Relaxed structures from a DFT study of Mn at the coincidence interface of Ru(0001) with Si-terminated 3C-SiC(111)

They can include metastable forms and reference structures, such as a clean host or a free molecule. Learned potentials proposed many of the starting structures, and made any amorphous part.

A slab (C36MnRu83Si36, net moment 10.3 μB), relaxed in r2SCAN with the first 30 atoms held:
156
Lattice="8.1126 4.6838 0 -8.1126 4.6838 0 0 0 35.72" pbc="T T F"
Si 0.049 0.054 14.022
Si -2.673 1.611 14.022
Si 2.736 1.611 14.022
Si -5.365 3.158 14.022
Si 0.044 3.159 14.022
Si 5.453 3.158 14.022
Si -2.655 4.737 14.022
Si 2.754 4.737 14.022
Si 0.032 6.295 14.022
C 0.943 1.608 14.496
C -1.761 6.291 14.496
C 3.647 6.291 14.496
C -1.761 3.169 14.671
C 3.648 3.169 14.671
C -4.466 4.73 14.707
C 0.943 4.73 14.707
C 6.351 4.73 14.707
C 0.943 7.853 14.671
Ru -1.768 1.61 16.535
Ru -5.817 3.943 16.535
Ru -0.408 3.943 16.535
Ru 5 3.943 16.535
Ru -3.108 3.953 16.535
Ru 2.301 3.953 16.535
Ru -4.472 6.295 16.535
Ru 0.937 6.294 16.535
Ru -0.404 8.637 16.535
Ru 0.943 1.608 16.589
Ru -1.761 6.291 16.589
Ru 3.647 6.291 16.589
Si 0.041 0.046 6.496
Si -2.662 1.608 6.496
Si 2.747 1.608 6.496
Si -5.367 3.17 6.496
Si 0.041 3.17 6.496
Si 5.449 3.17 6.496
Si -2.663 4.729 6.496
Si 2.745 4.729 6.496
Si 0.043 6.291 6.496
C 0.943 1.608 7.087
C -1.761 3.169 7.092
C 3.647 3.169 7.092
C -4.465 4.73 7.093
C 0.943 4.73 7.093
C 6.351 4.73 7.093
C -1.761 6.292 7.087
C 3.647 6.292 7.087
C 0.943 7.853 7.092
Si 0.943 1.608 8.992
Si -1.761 3.169 8.998
Si 3.647 3.169 8.998
Si -4.465 4.73 8.999
Si 0.943 4.73 8.999
Si 6.351 4.73 8.999
Si -1.761 6.292 8.992
Si 3.647 6.292 8.992
Si 0.943 7.853 8.998
C -0.856 1.608 9.605
C -3.566 3.165 9.605
C 1.843 3.165 9.605
C -6.271 4.734 9.605
C -0.862 4.734 9.606
C 4.546 4.734 9.605
C -3.56 6.292 9.605
C 1.848 6.292 9.605
C -0.861 7.849 9.605
Si -0.856 1.608 11.506
Si -3.565 3.166 11.506
Si 1.843 3.166 11.505
Si -6.27 4.733 11.506
Si -0.862 4.733 11.506
Si 4.547 4.733 11.506
Si -3.56 6.292 11.506
Si 1.848 6.292 11.506
Si -0.861 7.85 11.505
C 0.032 0.034 12.114
C -2.647 1.606 12.114
C 2.761 1.606 12.114
C -5.373 3.184 12.114
C 0.036 3.184 12.114
C 5.444 3.184 12.114
C -2.672 4.718 12.114
C 2.736 4.718 12.114
C 0.057 6.29 12.114
Ru -3.103 2.397 18.616
Ru -0.419 2.393 18.62
Ru 2.306 2.397 18.616
Ru -7.166 4.719 18.617
Ru -4.463 4.731 18.621
Ru -1.758 4.719 18.617
Ru 0.945 4.731 18.619
Ru 3.65 4.719 18.619
Ru 6.354 4.731 18.619
Ru -3.123 7.078 18.619
Ru -0.398 7.081 18.618
Ru 2.285 7.077 18.619
Ru -1.759 1.609 20.747
Ru -5.816 3.95 20.745
Ru -0.408 3.951 20.747
Ru 5 3.95 20.746
Ru -4.462 6.293 20.745
Ru 0.946 6.293 20.745
Ru 0.944 1.609 20.76
Ru 2.296 3.95 20.75
Ru -3.11 3.95 20.75
Ru -1.76 6.293 20.758
Ru 3.648 6.293 20.758
Ru -0.407 8.636 20.75
Ru -3.11 2.391 22.888
Ru -0.409 2.391 22.904
Ru 2.302 2.391 22.889
Ru -7.167 4.727 22.889
Ru -4.464 4.732 22.896
Ru -1.76 4.73 22.888
Ru 0.945 4.734 22.895
Ru 3.649 4.729 22.891
Ru 6.352 4.73 22.894
Ru -3.114 7.075 22.888
Ru -0.404 7.075 22.891
Ru 2.294 7.076 22.888
Ru -1.754 1.614 25.015
Ru 0.942 1.613 25.015
Ru -0.406 3.947 25.017
Ru -5.813 3.952 25.028
Ru -3.108 3.952 25.027
Ru 2.298 3.951 25.027
Ru 5.002 3.952 25.028
Ru -4.461 6.294 25.027
Ru -1.757 6.295 25.026
Ru 0.946 6.296 25.028
Ru 3.65 6.293 25.026
Ru -0.404 8.638 25.027
Ru -3.108 2.398 27.163
Mn -0.403 2.393 27.182
Ru 2.302 2.398 27.163
Ru -7.169 4.731 27.163
Ru -4.461 4.736 27.167
Ru -1.762 4.731 27.163
Ru 0.955 4.732 27.166
Ru 3.655 4.736 27.165
Ru 6.363 4.732 27.165
Ru -3.107 7.077 27.166
Ru -0.404 7.074 27.164
Ru 2.301 7.077 27.166
Ru -1.747 1.618 29.202
Ru 0.942 1.615 29.204
Ru -0.404 3.947 29.203
Ru -5.816 3.961 29.211
Ru -3.111 3.955 29.202
Ru 2.306 3.956 29.202
Ru 5.009 3.961 29.211
Ru -4.465 6.297 29.211
Ru -1.751 6.289 29.213
Ru 0.946 6.291 29.211
Ru 3.66 6.296 29.213
Ru -0.403 8.632 29.202

A slab (C36MnRu84Si36, net moment 7.8 μB), relaxed in r2SCAN with the first 30 atoms held:
157
Lattice="8.1126 4.6838 0 -8.1126 4.6838 0 0 0 35.72" pbc="T T F"
Si 0.049 0.054 14.022
Si -2.673 1.611 14.022
Si 2.736 1.611 14.022
Si -5.365 3.158 14.022
Si 0.044 3.159 14.022
Si 5.453 3.158 14.022
Si -2.655 4.737 14.022
Si 2.754 4.737 14.022
Si 0.032 6.295 14.022
C 0.943 1.608 14.496
C -1.761 6.291 14.496
C 3.647 6.291 14.496
C -1.761 3.169 14.671
C 3.648 3.169 14.671
C -4.466 4.73 14.707
C 0.943 4.73 14.707
C 6.351 4.73 14.707
C 0.943 7.853 14.671
Ru -1.768 1.61 16.535
Ru -5.817 3.943 16.535
Ru -0.408 3.943 16.535
Ru 5 3.943 16.535
Ru -3.108 3.953 16.535
Ru 2.301 3.953 16.535
Ru -4.472 6.295 16.535
Ru 0.937 6.294 16.535
Ru -0.404 8.637 16.535
Ru 0.943 1.608 16.589
Ru -1.761 6.291 16.589
Ru 3.647 6.291 16.589
Mn 3.656 3.154 4.692
Si 0.037 0.052 6.516
Si -2.664 1.603 6.492
Si 2.77 1.639 6.471
Si -5.36 3.168 6.524
Si 0.047 3.17 6.492
Si 5.411 3.165 6.471
Si -2.672 4.744 6.483
Si 2.766 4.692 6.459
Si 0.041 6.284 6.524
C 0.952 1.608 7.073
C -1.764 3.173 7.068
C -4.471 4.735 7.085
C 0.953 4.727 7.081
C 6.346 4.723 7.08
C -1.762 6.298 7.078
C 3.645 6.282 7.074
C 0.943 7.853 7.083
C 3.648 3.167 7.211
Si 0.947 1.61 8.985
Si -1.762 3.171 8.984
Si 3.648 3.168 9.041
Si -4.465 4.734 8.995
Si 0.948 4.726 8.992
Si 6.347 4.728 8.993
Si -1.764 6.293 8.987
Si 3.648 6.285 8.985
Si 0.943 7.853 8.999
C -0.856 1.609 9.595
C -3.566 3.164 9.597
C 1.836 3.164 9.623
C -6.271 4.734 9.603
C -0.861 4.733 9.597
C 4.55 4.739 9.623
C -3.556 6.285 9.624
C 1.849 6.291 9.601
C -0.862 7.85 9.603
Si -0.857 1.609 11.5
Si -3.564 3.165 11.501
Si 1.837 3.165 11.512
Si -6.27 4.734 11.505
Si -0.862 4.732 11.501
Si 4.55 4.738 11.512
Si -3.557 6.286 11.512
Si 1.849 6.291 11.503
Si -0.862 7.85 11.504
C 0.031 0.035 12.113
C -2.645 1.608 12.118
C 2.762 1.605 12.118
C -5.372 3.183 12.113
C 0.032 3.184 12.118
C 5.445 3.183 12.118
C -2.671 4.714 12.118
C 2.736 4.718 12.117
C 0.057 6.289 12.113
Ru -3.103 2.396 18.617
Ru -0.418 2.394 18.618
Ru 2.306 2.397 18.617
Ru -7.166 4.719 18.618
Ru -4.464 4.732 18.621
Ru -1.757 4.719 18.618
Ru 0.945 4.732 18.621
Ru 3.651 4.719 18.618
Ru 6.353 4.731 18.621
Ru -3.123 7.077 18.618
Ru -0.399 7.08 18.617
Ru 2.286 7.077 18.618
Ru -1.758 1.609 20.746
Ru -5.816 3.951 20.746
Ru -3.111 3.951 20.745
Ru -0.408 3.951 20.746
Ru 2.297 3.951 20.745
Ru 5.001 3.951 20.746
Ru -4.462 6.293 20.746
Ru 0.946 6.293 20.746
Ru -0.407 8.634 20.745
Ru 0.945 1.609 20.76
Ru -1.759 6.293 20.76
Ru 3.649 6.293 20.76
Ru -3.107 2.392 22.89
Ru -0.409 2.392 22.89
Ru 2.301 2.392 22.89
Ru -7.167 4.729 22.89
Ru -4.463 4.732 22.896
Ru -1.759 4.729 22.89
Ru 0.946 4.732 22.896
Ru 3.65 4.729 22.89
Ru 6.354 4.732 22.896
Ru -3.113 7.076 22.89
Ru -0.403 7.075 22.89
Ru 2.295 7.076 22.89
Ru -1.757 1.611 25.027
Ru 0.947 1.61 25.026
Ru -5.813 3.952 25.028
Ru -3.108 3.952 25.027
Ru -0.405 3.952 25.028
Ru 2.3 3.952 25.027
Ru 5.003 3.952 25.028
Ru -4.461 6.295 25.027
Ru -1.757 6.294 25.026
Ru 0.947 6.295 25.027
Ru 3.651 6.294 25.026
Ru -0.404 8.636 25.027
Ru -3.107 2.392 27.163
Ru -0.402 2.393 27.163
Ru 2.302 2.392 27.163
Ru -7.163 4.735 27.164
Ru -4.458 4.735 27.166
Ru -1.754 4.735 27.163
Ru 0.95 4.735 27.166
Ru 3.654 4.735 27.164
Ru 6.359 4.735 27.166
Ru -3.106 7.077 27.163
Ru -0.402 7.076 27.163
Ru 2.302 7.077 27.163
Ru -1.753 1.613 29.209
Ru 0.95 1.612 29.212
Ru -5.811 3.954 29.209
Ru -3.105 3.953 29.209
Ru -0.402 3.954 29.209
Ru 2.303 3.953 29.209
Ru 5.006 3.954 29.209
Ru -4.458 6.297 29.209
Ru -1.754 6.296 29.212
Ru 0.951 6.297 29.209
Ru 3.654 6.296 29.212
Ru -0.401 8.637 29.209
